Relaxed structures from a DFT study of gaseous Cd(OH); name: hydroxocadmium

They can include metastable forms and fragments. An ion may have rearranged or come apart. Learned potentials proposed many of the starting structures.

The neutral form of Cd(OH) (1 Cd, 1 H and 1 O atoms, doublet), relaxed in ωB97X-D3(BJ):
3
pbc="F F F"
Cd 0.413 -0.957 1.095
O -0.51 0.174 -0.332
H 0.097 0.783 -0.763

The cation of Cd(OH) (1 Cd, 1 H and 1 O atoms, charge +1, singlet), relaxed in ωB97X-D3(BJ):
3
pbc="F F F"
Cd 0.444 -0.901 1.055
O -0.505 0.131 -0.299
H 0.061 0.77 -0.755

The anion of Cd(OH) (1 Cd, 1 H and 1 O atoms, charge -1, singlet), relaxed in ωB97X-D3(BJ):
3
pbc="F F F"
Cd -0.178 -0.577 1.508
O 0.382 -0.045 -0.567
H -0.204 0.622 -0.942
